Relaxed structures from a DFT study of a Si dangling bond (backed by two Ge and one Si) near the interface of HfO2/SiO2 on Si0.75Ge0.25(001) strained to Si

They can include metastable forms and reference structures, such as a clean host or a free molecule. Learned potentials proposed many of the starting structures, and made any amorphous part.

A reaction's end (FGe22H5Hf33O130Si100), relaxed in r2SCAN:
291
Lattice="10.8885 0 0 0 10.8885 0 1.0626 -0.3853 38.1647" pbc="T T T"
O 2.811 2.764 0.08
O 8.215 8.212 0.137
Si 4.027 3.848 0.237
Si 9.453 9.262 0.228
Si 1.568 1.741 0.333
Si 2.004 7.08 0.305
Si 4.068 9.412 0.321
Si 7.186 6.986 0.408
Si 7.452 1.759 0.525
Si 9.064 3.516 0.51
Si 0.224 8.12 1.513
Ge 2.793 0.058 1.57
Si 5.633 2.748 1.634
Si 3.046 5.498 1.643
Si 8.487 0.029 1.668
Ge 8.257 5.368 1.737
Ge 5.563 8.164 1.655
Ge 10.915 2.742 1.761
Si 4.254 1.367 2.969
Ge 1.522 4.201 2.995
Si 9.776 6.765 2.965
Si 1.48 9.517 2.987
Ge 6.996 9.59 2.996
Si 6.873 4.081 3.15
Si 4.3 6.796 3.127
Si 9.738 1.289 3.191
Si 5.586 0.028 4.388
Ge 2.893 2.734 4.373
Si 8.314 2.709 4.438
Si 0.172 5.495 4.443
Ge 8.381 8.137 4.364
Si 2.878 8.195 4.382
Si 5.613 5.462 4.531
Si 0.226 10.838 4.488
Si 1.556 1.361 5.82
Si 6.948 1.359 5.765
Si 4.222 4.098 5.802
Si 9.706 4.087 5.791
Si 1.536 6.843 5.765
Si 7.013 6.816 5.837
Si 4.256 9.538 5.782
Si 9.712 9.507 5.788
Ge 8.328 -0.006 7.148
Si 2.939 0.035 7.177
Ge 5.583 2.709 7.155
Si 11.067 2.725 7.174
Ge 2.874 5.476 7.176
Si 8.383 5.462 7.184
Ge 11.042 8.138 7.183
Si 5.63 8.185 7.177
Si 9.708 1.361 8.538
Si 4.267 1.363 8.598
Si 1.514 4.098 8.562
Ge 6.972 4.11 8.552
Si 4.289 6.812 8.557
Si 9.697 6.791 8.611
Si 6.981 9.527 8.573
Ge 1.544 9.559 8.553
Si 5.665 0.021 9.945
Si 11.011 -0.006 9.921
Si 2.922 2.786 9.912
Ge 8.332 2.691 9.96
Si 11.069 5.441 9.963
Si 5.607 5.461 9.955
Ge 2.937 8.169 9.967
Si 8.335 8.177 9.954
Si 1.528 1.388 11.143
Si 9.676 4.104 11.296
Si 1.537 6.8 11.339
Si 6.96 6.822 11.299
Si 4.348 9.554 11.3
Si 6.977 1.335 11.409
Si 4.285 4.106 11.368
Si 9.671 9.537 11.364
Ge 2.933 0.099 12.52
Ge 11.034 2.651 12.557
Si 2.954 5.526 12.714
Ge 8.31 5.467 12.704
Si 11.073 8.175 12.693
Si 8.314 -0.031 12.811
Si 5.637 2.724 12.773
Ge 5.659 8.183 12.76
Ge 1.541 4.063 13.896
Si 1.623 9.588 13.89
Si 4.265 1.321 14.087
Si 9.748 1.31 14.079
Si 9.722 6.84 14.088
Si 6.962 4.093 14.173
Si 4.215 6.901 14.197
Ge 7.012 9.515 14.362
Si 2.622 2.494 15.241
Si 10.898 5.205 15.242
Si 0.526 0.171 15.316
Si 8.692 2.962 15.33
Si 3.237 8.759 15.364
Si 5.031 10.408 15.413
Si 5.82 5.75 15.458
Si 8.233 7.824 15.636
O 1.549 1.371 15.761
O 9.796 4.095 15.814
O 7.044 6.741 15.902
H 0.78 5.816 16.347
O 3.061 3.298 16.584
O 8.159 2.187 16.67
O 11.17 10.239 16.724
H 5.267 -0.048 16.822
O 2.454 8.636 16.836
O 5.098 5.401 16.881
O 8.884 8.064 17.133
Si 1.258 9.353 17.691
Si 2.59 3.37 18.127
O 6.47 3.55 18.066
Si 7.852 2.711 18.168
O 1.063 3.962 18.238
O 10.021 5.897 18.169
Si 5.304 4.649 18.285
Si 9.773 7.486 18.368
O 11.204 8.24 18.394
O 2.684 1.889 18.746
O 9.223 3.453 18.665
O 3.819 4.209 18.806
Si 10.499 4.477 18.811
O 1.949 10.252 18.848
O 7.443 1.492 19.124
O 5.938 5.58 19.454
Si 2.062 0.747 19.685
O 8.992 7.727 19.8
O 0.564 1.276 20.051
O 6.668 10.063 20.142
Si 7.531 0.54 20.411
O 10.731 4.726 20.383
O 9.127 0.251 20.599
O 2.925 0.562 21.035
Si 6.389 5.185 20.961
Si 10.388 1.028 21.215
O 7.834 4.529 21.231
Si 9.197 7.985 21.39
Hf 6.003 8.792 21.471
O 5.29 4.149 21.594
O 6.388 6.655 21.672
O 10.37 8.947 21.744
O 7.075 1.208 21.802
O 3.257 5.75 21.821
Hf 9.718 4.457 21.986
O 4.152 8.224 22.044
O 10.03 2.411 22.061
O 9.327 6.574 22.245
O 7.859 8.566 22.221
O 2.856 3.134 22.323
Si 3.894 4.357 22.347
O 1.552 7.688 22.309
O 11.044 0.274 22.495
Si 3.016 7.176 22.528
O 5.394 10.272 22.732
Hf 3.152 1.025 22.942
O 11.296 4.807 23.302
Hf 0.696 9.227 23.281
O 2.587 9.947 23.448
Hf 7.585 6.63 23.493
Hf 6.582 0.843 23.689
O 4.907 1.952 23.739
O 1.595 1.805 23.89
O 3.845 4.592 24.006
O 6.474 4.999 23.975
Hf 10.439 1.532 24.114
O 8.864 4.857 24.111
O 8.412 1.974 24.163
O 3.349 7.198 24.204
O 5.883 7.607 24.2
Hf 1.85 3.82 24.326
Hf 4.443 9.185 24.281
O 11.467 7.821 24.817
Hf 10.436 6.025 24.888
O 8.737 7.447 24.944
O 10.64 10.594 24.89
O 6.227 10.139 25.045
Hf 5.044 5.914 25.139
O 3.722 0.329 25.211
Hf 7.508 3.599 25.167
O 11.005 3.067 25.413
O 1.386 5.473 25.621
O 6.586 1.663 25.701
Hf 4.547 2.192 25.873
O 2.722 3.004 26.053
O 5.593 4.004 26.088
Hf 2.16 7.31 26.164
O 3.72 8.765 26.185
O 6.709 6.263 26.477
O 3.765 6.017 26.663
O 8.611 9.762 26.679
O 9.798 5.989 26.765
Hf 6.826 -0.249 26.907
Hf 8.308 7.578 26.936
Hf 10.529 10.415 26.943
O 1.462 0.769 27.002
O 1.286 9.113 27.023
O 8.004 3.749 27.06
Hf 3.027 10.468 27.055
O 9.931 1.447 27.185
Hf 0.946 2.709 27.309
O 4.698 0.883 27.505
O 6.5 8.808 27.702
Hf 6.519 4.908 28.045
O 1.95 6.896 28.226
O 9.981 7.935 28.179
O 7.275 1.127 28.343
O 10.398 3.907 28.356
Hf 8.886 2.488 28.53
O 2.249 3.785 28.472
O 4.913 3.664 28.611
Hf 3.388 5.465 28.643
O 8.031 6.163 28.704
Hf 9.964 5.847 28.907
O 5.234 6.383 28.999
O 2.775 9.717 29.018
O 10.626 10.327 29.028
Hf 0.841 8.506 29.13
Hf 5.611 1.876 29.357
O 0.931 1.86 29.499
Hf 5.785 8.321 29.532
O 7.308 3.46 29.557
O 5.423 10.478 29.809
O 3.739 1.501 30.043
Hf 2.365 2.96 30.35
O 11.078 6.93 30.273
O 9.286 1.872 30.427
O 2.915 5.108 30.531
O 7.404 8.203 30.51
Hf 10.906 0.483 30.739
Hf 3.617 10.363 30.663
O 9.549 4.66 30.892
O 4.411 8.461 31.021
O 0.925 9.354 31.04
O 5.86 2.497 31.393
Hf 7.94 3.231 31.549
O 1.956 0.852 31.747
O 1.064 3.681 31.803
Si 10.585 4.492 32.112
Si 7.726 8.401 32.08
O 3.511 3.373 32.217
O 7.087 4.92 32.22
Hf 11.178 7.857 32.287
O 9.89 0.088 32.433
O 2.405 7.206 32.406
O 9.185 7.839 32.359
O 7.472 9.946 32.455
Hf 2.523 5.176 32.598
Si 4.84 2.595 32.67
O 7.811 1.695 32.782
O 11.247 5.801 32.783
O 3.226 9.832 32.831
O 6.51 7.585 32.888
O 4.268 1.111 33.036
Si 8.415 0.237 33.077
Si 2.756 0.467 33.136
O 4.738 5.94 33.072
Hf 4.083 7.949 33.07
O 9.76 3.57 33.204
Si 6.386 5.932 33.229
O 5.439 3.315 34.006
O 11.22 8.722 34.084
O 1.925 0.761 34.452
O 2.503 5.195 34.564
O 7.193 5.842 34.644
O 8.263 0.044 34.699
Si 9.975 3.41 34.871
O 3.459 7.641 34.948
O 11.512 2.874 35.193
O 8.781 2.482 35.4
O 9.636 4.895 35.402
O 9.29 7.441 35.395
O 3.482 2.522 35.474
Si 5.109 2.779 35.532
Si 10.767 8.143 35.504
Si 1.952 1.94 35.579
Si 8.491 6.043 35.613
Si 2.529 6.457 35.562
Si 7.799 1.216 35.715
O 6.187 1.545 35.652
O 11.858 6.948 35.822
O 5.436 3.763 36.793
O 10.842 9.16 36.787
O 1.845 1.245 37.036
O 2.893 5.907 37.042
H 11.396 6.128 36.974
O 7.869 5.979 37.107
O 8.107 0.748 37.218
H 10.56 3.408 37.3
H 5.795 9.613 37.291
F 11.099 5.733 37.81
O 4.019 7.935 37.989

A reaction's end (FGe22H5Hf33O130Si100), relaxed in r2SCAN:
291
Lattice="10.8885 0 0 0 10.8885 0 1.0626 -0.3853 38.1647" pbc="T T T"
O 2.802 2.761 0.089
O 8.326 8.147 0.144
Si 4.007 3.851 0.239
Si 9.495 9.276 0.205
Si 1.552 1.745 0.315
Si 1.996 7.054 0.297
Si 4.062 9.395 0.297
Si 7.196 7.013 0.384
Si 7.488 1.769 0.523
Si 9.142 3.548 0.624
Ge 2.798 0.056 1.541
Si 0.243 8.13 1.509
Si 5.643 2.749 1.616
Ge 5.583 8.185 1.643
Si 8.512 0.028 1.657
Ge 8.268 5.412 1.749
Si 3.055 5.501 1.653
Ge 0.084 2.726 1.83
Si 4.269 1.363 2.952
Ge 1.562 4.207 3.031
Si 9.793 6.792 2.973
Si 1.51 9.515 2.981
Ge 7.015 9.601 2.992
Si 6.89 4.078 3.136
Si 4.329 6.8 3.117
Si 9.749 1.271 3.208
Si 5.599 0.033 4.383
Ge 2.929 2.729 4.385
Si 8.328 2.708 4.439
Si 0.185 5.502 4.445
Si 2.904 8.194 4.378
Ge 8.396 8.154 4.372
Si 5.639 5.464 4.525
Si 0.25 10.826 4.494
Si 1.577 1.36 5.82
Si 6.959 1.362 5.765
Si 4.253 4.1 5.806
Si 9.72 4.089 5.791
Si 1.554 6.849 5.764
Si 7.032 6.82 5.836
Si 4.275 9.54 5.781
Si 9.731 9.51 5.8
Si 2.957 0.035 7.179
Ge 8.343 0 7.15
Ge 5.604 2.712 7.164
Si 11.085 2.726 7.171
Ge 2.893 5.477 7.173
Si 8.399 5.465 7.186
Ge 11.062 8.139 7.189
Si 5.647 8.186 7.177
Si 9.724 1.365 8.54
Si 4.282 1.364 8.6
Si 1.531 4.099 8.56
Ge 6.991 4.113 8.558
Si 4.305 6.813 8.557
Si 9.714 6.79 8.614
Si 6.998 9.529 8.573
Ge 1.561 9.561 8.557
Si 5.68 0.021 9.946
Si 11.026 -0.004 9.923
Si 2.937 2.787 9.913
Ge 8.35 2.694 9.965
Si 11.085 5.439 9.964
Si 5.621 5.463 9.957
Ge 2.953 8.169 9.97
Si 8.351 8.177 9.955
Si 1.542 1.39 11.146
Si 9.693 4.106 11.301
Si 1.552 6.799 11.34
Si 6.975 6.823 11.301
Si 4.363 9.556 11.302
Si 6.991 1.336 11.41
Si 4.299 4.107 11.37
Si 9.685 9.537 11.365
Ge 2.947 0.1 12.522
Ge 11.047 2.652 12.561
Si 2.966 5.526 12.717
Ge 8.323 5.468 12.707
Si 11.086 8.174 12.694
Si 8.326 -0.031 12.812
Si 5.65 2.724 12.775
Ge 5.672 8.184 12.762
Ge 1.554 4.065 13.9
Si 1.635 9.588 13.89
Si 4.277 1.323 14.09
Si 9.759 1.311 14.081
Si 9.734 6.841 14.091
Si 6.973 4.094 14.175
Si 4.226 6.903 14.199
Ge 7.024 9.516 14.364
Si 2.632 2.494 15.245
Si 10.909 5.205 15.247
Si 0.536 0.168 15.316
Si 8.702 2.96 15.335
Si 3.247 8.761 15.367
Si 5.043 10.409 15.416
Si 5.828 5.75 15.461
Si 8.243 7.825 15.639
O 1.56 1.368 15.758
O 9.807 4.094 15.813
O 7.054 6.741 15.9
H 0.791 5.816 16.351
O 3.064 3.297 16.589
O 8.167 2.184 16.672
O 11.177 10.236 16.721
H 5.281 -0.046 16.823
O 2.462 8.637 16.837
O 5.101 5.404 16.88
O 8.892 8.067 17.133
Si 1.265 9.352 17.694
Si 2.59 3.37 18.133
O 6.47 3.55 18.052
Si 7.852 2.711 18.17
O 1.064 3.963 18.239
O 10.025 5.897 18.166
Si 5.307 4.648 18.285
Si 9.779 7.486 18.371
O 11.211 8.238 18.392
O 9.222 3.456 18.662
O 2.682 1.89 18.751
O 3.822 4.211 18.805
Si 10.499 4.478 18.816
O 1.954 10.255 18.847
O 7.437 1.496 19.127
O 5.944 5.576 19.451
Si 2.062 0.748 19.692
O 8.995 7.728 19.798
O 0.561 1.272 20.053
O 6.661 10.066 20.143
Si 7.526 0.541 20.415
O 10.728 4.728 20.385
O 9.122 0.253 20.596
O 2.923 0.56 21.04
Si 6.386 5.186 20.964
Si 10.383 1.028 21.217
O 7.83 4.527 21.232
Si 9.194 7.986 21.391
Hf 5.996 8.796 21.476
O 5.283 4.152 21.592
O 6.385 6.658 21.669
O 10.367 8.948 21.741
O 7.072 1.207 21.806
O 3.249 5.75 21.82
Hf 9.713 4.457 21.991
O 4.144 8.224 22.035
O 10.025 2.412 22.06
O 9.322 6.576 22.243
O 7.856 8.569 22.219
O 2.852 3.133 22.323
Si 3.887 4.358 22.348
O 1.546 7.689 22.309
O 11.034 0.273 22.498
Si 3.01 7.178 22.526
O 5.385 10.275 22.736
Hf 3.149 1.026 22.95
O 11.291 4.807 23.302
Hf 0.69 9.228 23.283
O 2.581 9.947 23.449
Hf 7.58 6.633 23.494
Hf 6.576 0.844 23.696
O 4.903 1.955 23.743
O 1.588 1.805 23.889
O 3.838 4.594 24.005
O 6.468 5.002 23.972
Hf 10.432 1.531 24.119
O 8.858 4.858 24.108
O 8.406 1.976 24.164
O 3.345 7.201 24.201
O 5.877 7.612 24.195
Hf 1.844 3.82 24.329
Hf 4.435 9.188 24.285
O 11.461 7.822 24.817
Hf 10.429 6.027 24.888
O 8.731 7.45 24.943
O 10.633 10.593 24.894
O 6.218 10.141 25.049
Hf 5.037 5.917 25.137
O 3.715 0.331 25.212
Hf 7.501 3.601 25.167
O 10.999 3.067 25.414
O 1.379 5.474 25.621
O 6.58 1.664 25.705
Hf 4.541 2.193 25.88
O 2.716 3.004 26.054
O 5.586 4.006 26.083
Hf 2.154 7.31 26.166
O 3.713 8.766 26.186
O 6.701 6.263 26.472
O 3.759 6.017 26.661
O 8.599 9.765 26.68
O 9.79 5.99 26.762
Hf 6.814 -0.251 26.915
Hf 8.297 7.581 26.937
Hf 10.518 10.412 26.949
O 1.453 0.768 27.003
O 1.279 9.113 27.023
O 7.997 3.749 27.058
Hf 3.017 10.467 27.058
O 9.923 1.446 27.188
Hf 0.938 2.708 27.312
O 4.691 0.88 27.507
O 6.49 8.804 27.704
Hf 6.511 4.907 28.043
O 1.943 6.895 28.226
O 9.974 7.943 28.171
O 7.268 1.126 28.347
O 10.391 3.907 28.35
Hf 8.877 2.491 28.532
O 2.241 3.784 28.473
O 4.905 3.656 28.602
Hf 3.379 5.464 28.646
O 8.023 6.167 28.695
Hf 9.956 5.849 28.903
O 5.227 6.376 28.996
O 2.768 9.715 29.019
O 10.618 10.33 29.033
Hf 0.833 8.508 29.132
Hf 5.601 1.876 29.359
O 0.927 1.858 29.502
Hf 5.768 8.316 29.536
O 7.298 3.462 29.556
O 5.413 10.471 29.808
O 3.733 1.497 30.052
O 11.069 6.935 30.267
O 9.28 1.88 30.429
Hf 2.36 2.96 30.352
O 2.919 5.104 30.534
O 7.392 8.195 30.503
Hf 10.899 0.485 30.745
Hf 3.612 10.352 30.668
O 9.534 4.678 30.861
O 4.399 8.454 31.028
O 0.92 9.359 31.041
O 5.848 2.506 31.393
Hf 7.932 3.235 31.55
O 1.946 0.852 31.762
O 1.048 3.695 31.782
Si 10.57 4.512 32.08
Si 7.71 8.402 32.073
O 3.491 3.368 32.23
O 7.074 4.926 32.211
Hf 11.164 7.869 32.295
O 9.873 0.088 32.433
O 2.388 7.206 32.411
O 9.17 7.846 32.356
O 7.453 9.95 32.437
Hf 2.505 5.177 32.607
Si 4.828 2.596 32.668
O 7.795 1.696 32.782
O 11.228 5.81 32.77
O 3.224 9.827 32.837
O 6.491 7.59 32.881
O 4.266 1.109 33.039
Si 8.395 0.235 33.071
Si 2.755 0.461 33.142
O 4.719 5.935 33.072
Hf 4.054 7.941 33.102
O 9.736 3.592 33.164
Si 6.367 5.938 33.217
O 5.435 3.318 34.002
O 11.219 8.734 34.081
O 1.944 0.731 34.476
O 2.452 5.186 34.569
O 7.168 5.856 34.636
O 8.222 0.027 34.692
Si 10 3.433 34.828
O 3.428 7.597 34.967
O 11.545 2.886 35.069
O 8.87 2.429 35.347
O 9.592 4.905 35.358
O 9.278 7.479 35.359
O 3.488 2.51 35.472
Si 5.106 2.794 35.528
Si 10.775 8.142 35.508
Si 1.945 1.956 35.552
Si 8.485 6.084 35.572
Si 2.449 6.436 35.591
Si 7.831 1.228 35.702
O 6.225 1.601 35.685
O 11.83 6.972 35.866
O 5.377 3.797 36.793
O 10.827 9.203 36.772
O 1.803 1.304 37.034
O 2.846 5.861 37.064
O 7.851 6.084 37.07
O 8.164 0.776 37.211
H 7.521 3.813 37.178
F 10.761 3.635 37.346
H 5.782 9.585 37.258
H 8.154 3.511 37.417
O 4.02 7.903 37.985

A reaction's end (FGe22H5Hf33O130Si100), relaxed in r2SCAN:
291
Lattice="10.8885 0 0 0 10.8885 0 1.0626 -0.3853 38.1647" pbc="T T T"
O 2.833 2.737 0.093
O 8.344 8.133 0.14
Si 4.034 3.84 0.232
Si 9.515 9.257 0.213
Si 1.589 1.72 0.335
Si 2.019 7.038 0.306
Si 4.088 9.372 0.306
Si 7.197 7.018 0.4
Si 7.512 1.744 0.519
Si 9.171 3.492 0.561
Si 0.264 8.113 1.512
Ge 2.826 0.032 1.551
Si 5.665 2.729 1.611
Si 8.531 0.008 1.658
Ge 8.296 5.37 1.695
Si 3.077 5.483 1.655
Ge 5.599 8.179 1.674
Ge 0.103 2.717 1.812
Si 4.292 1.35 2.954
Ge 1.576 4.192 3.026
Si 9.799 6.761 2.953
Si 1.525 9.501 2.986
Ge 7.038 9.595 3.007
Si 6.909 4.075 3.116
Si 4.339 6.786 3.127
Si 9.771 1.263 3.198
Si 5.616 0.024 4.391
Ge 2.942 2.713 4.381
Si 8.343 2.702 4.423
Si 0.196 5.489 4.438
Ge 8.413 8.128 4.366
Si 2.915 8.18 4.385
Si 5.657 5.447 4.52
Si 0.261 10.816 4.491
Si 1.591 1.346 5.819
Si 6.978 1.358 5.762
Si 4.267 4.085 5.8
Si 9.733 4.076 5.785
Si 1.562 6.834 5.763
Si 7.044 6.804 5.835
Si 4.29 9.528 5.783
Si 9.746 9.492 5.793
Ge 8.357 -0.013 7.142
Si 2.97 0.023 7.179
Si 0.209 2.714 7.167
Ge 5.618 2.701 7.161
Ge 2.906 5.463 7.167
Si 8.413 5.451 7.183
Ge 11.074 8.126 7.188
Si 5.661 8.173 7.176
Si 9.736 1.353 8.535
Si 4.295 1.354 8.598
Si 1.543 4.087 8.556
Ge 7.003 4.103 8.556
Si 4.316 6.801 8.554
Si 9.725 6.779 8.612
Ge 1.573 9.549 8.555
Si 7.01 9.519 8.569
Si 5.692 0.011 9.943
Si 11.038 -0.015 9.92
Si 2.948 2.777 9.91
Ge 8.36 2.681 9.961
Si 11.097 5.429 9.961
Si 5.632 5.452 9.954
Ge 2.964 8.157 9.967
Si 8.362 8.168 9.952
Si 1.553 1.38 11.143
Si 9.702 4.096 11.296
Si 1.562 6.789 11.337
Si 6.984 6.815 11.298
Si 4.373 9.546 11.298
Si 7.002 1.326 11.407
Si 4.309 4.097 11.367
Si 9.696 9.528 11.362
Ge 2.958 0.09 12.52
Ge 11.056 2.642 12.558
Si 2.976 5.517 12.714
Ge 8.333 5.459 12.702
Si 11.096 8.164 12.692
Si 8.336 -0.041 12.809
Si 5.66 2.714 12.772
Ge 5.681 8.175 12.759
Ge 1.561 4.056 13.896
Si 1.643 9.58 13.888
Si 4.286 1.315 14.089
Si 9.766 1.303 14.078
Si 9.742 6.833 14.088
Si 6.982 4.088 14.171
Si 4.234 6.896 14.196
Ge 7.032 9.508 14.36
Si 2.639 2.487 15.242
Si 10.917 5.197 15.244
Si 0.543 0.161 15.312
Si 8.709 2.955 15.331
Si 3.255 8.754 15.367
Si 5.052 10.401 15.414
Si 5.836 5.744 15.456
Si 8.249 7.818 15.634
O 1.568 1.359 15.757
O 9.816 4.086 15.813
O 7.062 6.732 15.901
H 0.798 5.807 16.349
O 3.066 3.291 16.587
O 8.17 2.182 16.669
O 11.183 10.229 16.718
H 5.291 -0.055 16.822
O 2.47 8.633 16.838
O 5.105 5.399 16.875
O 8.897 8.065 17.13
Si 1.27 9.347 17.691
Si 2.592 3.367 18.13
O 6.474 3.549 18.055
Si 7.855 2.709 18.166
O 1.066 3.961 18.241
O 10.026 5.895 18.165
Si 5.308 4.646 18.281
Si 9.782 7.484 18.368
O 11.215 8.234 18.393
O 9.224 3.452 18.665
O 2.682 1.888 18.75
O 3.824 4.208 18.803
Si 10.5 4.476 18.813
O 1.954 10.251 18.848
O 7.44 1.493 19.123
O 5.94 5.576 19.45
Si 2.058 0.746 19.688
O 8.997 7.727 19.796
O 11.445 1.27 20.049
O 6.658 10.067 20.141
Si 7.523 0.542 20.412
O 10.725 4.728 20.384
O 9.118 0.253 20.602
O 2.917 0.562 21.04
Si 6.378 5.187 20.963
Si 10.38 1.03 21.215
O 7.823 4.531 21.236
Si 9.19 7.987 21.388
Hf 5.99 8.797 21.471
O 5.276 4.154 21.593
O 6.374 6.659 21.669
O 10.358 8.953 21.745
O 7.064 1.212 21.801
O 3.242 5.754 21.82
Hf 9.708 4.461 21.987
O 4.137 8.229 22.039
O 10.021 2.414 22.059
O 9.318 6.578 22.244
O 7.848 8.567 22.215
O 2.842 3.138 22.323
Si 3.879 4.361 22.347
O 1.539 7.693 22.309
O 11.035 0.279 22.497
Si 3.003 7.182 22.526
O 5.383 10.276 22.732
Hf 3.137 1.031 22.947
O 11.282 4.812 23.303
Hf 0.684 9.232 23.282
O 2.575 9.951 23.45
Hf 7.573 6.635 23.49
Hf 6.568 0.85 23.688
O 4.893 1.959 23.737
O 1.58 1.813 23.893
O 3.83 4.596 24.006
O 6.459 5.007 23.975
Hf 10.424 1.538 24.115
O 8.849 4.863 24.11
O 8.398 1.981 24.162
O 3.337 7.204 24.202
O 5.87 7.615 24.195
Hf 1.835 3.827 24.329
Hf 4.429 9.191 24.28
O 11.451 7.828 24.817
Hf 10.42 6.033 24.887
O 8.719 7.453 24.944
O 10.624 10.601 24.893
O 6.209 10.148 25.046
Hf 5.028 5.923 25.137
O 3.704 0.34 25.21
Hf 7.492 3.606 25.166
O 10.988 3.073 25.415
O 1.369 5.48 25.622
O 6.569 1.672 25.7
Hf 4.531 2.202 25.872
O 2.705 3.012 26.057
O 5.577 4.013 26.087
Hf 2.144 7.317 26.164
O 3.703 8.773 26.182
O 6.688 6.275 26.478
O 3.748 6.024 26.661
O 8.59 9.769 26.68
O 9.782 5.998 26.763
Hf 6.807 -0.241 26.909
Hf 8.288 7.587 26.937
Hf 10.509 10.42 26.947
O 1.443 0.777 27.009
O 1.269 9.122 27.023
O 7.985 3.758 27.059
Hf 3.009 10.477 27.054
O 9.911 1.453 27.187
Hf 0.926 2.716 27.312
O 4.678 0.895 27.505
O 6.473 8.821 27.704
Hf 6.498 4.918 28.045
O 1.93 6.901 28.223
O 9.965 7.949 28.173
O 7.253 1.135 28.346
O 10.377 3.917 28.357
Hf 8.863 2.498 28.527
O 2.227 3.79 28.475
O 4.892 3.674 28.61
Hf 3.369 5.469 28.642
O 8.018 6.168 28.699
Hf 9.95 5.861 28.903
O 5.211 6.394 28.999
O 2.767 9.719 29.014
O 10.605 10.336 29.032
Hf 0.828 8.517 29.129
Hf 5.583 1.879 29.358
O 0.905 1.873 29.507
Hf 5.742 8.336 29.533
O 7.285 3.471 29.554
O 5.391 10.497 29.811
O 3.71 1.514 30.048
O 11.061 6.949 30.271
O 9.262 1.89 30.428
Hf 2.339 2.975 30.358
O 2.891 5.12 30.529
O 7.372 8.2 30.488
Hf 10.881 0.496 30.742
Hf 3.585 10.372 30.672
O 9.53 4.68 30.897
O 4.391 8.486 31.043
O 0.927 9.377 31.035
O 5.843 2.498 31.395
Hf 7.915 3.251 31.538
O 1.926 0.874 31.756
O 1.043 3.71 31.814
Si 10.572 4.539 32.114
Si 7.701 8.431 32.053
O 3.498 3.391 32.216
O 7.056 4.945 32.19
O 9.167 7.891 32.34
Hf 11.162 7.895 32.293
O 9.866 0.099 32.44
O 2.387 7.229 32.413
O 7.441 9.985 32.389
Hf 2.518 5.2 32.605
Si 4.821 2.604 32.67
O 7.815 1.729 32.79
O 11.23 5.845 32.787
O 6.494 7.617 32.877
O 3.187 9.849 32.854
O 4.239 1.123 33.037
Si 8.38 0.249 33.067
Si 2.723 0.488 33.145
O 4.714 5.964 33.057
Hf 4.043 7.973 33.112
O 9.754 3.663 33.243
Si 6.36 5.963 33.195
O 5.431 3.32 34.003
O 11.234 8.743 34.085
O 1.885 0.791 34.456
O 2.475 5.179 34.566
O 7.173 5.864 34.608
O 8.165 -0.001 34.676
Si 9.997 3.411 34.873
O 3.434 7.598 34.974
O 11.543 2.944 35.213
O 8.916 2.336 35.328
O 9.316 7.437 35.313
O 3.49 2.501 35.467
Si 5.107 2.803 35.537
Si 10.8 8.129 35.504
Si 1.953 1.961 35.59
O 9.458 4.799 35.577
Si 8.439 6.119 35.59
Si 2.467 6.424 35.595
Si 7.819 1.19 35.718
O 6.227 1.609 35.693
O 11.836 6.939 35.844
O 5.335 3.818 36.786
H 8.481 4.017 36.769
O 10.842 9.176 36.772
O 1.839 1.266 37.048
O 2.85 5.851 37.069
O 7.78 6.189 37.065
O 8.164 0.723 37.216
F 7.853 3.599 37.34
H 5.81 9.561 37.268
H 10.697 3.489 37.376
O 4.05 7.879 37.985
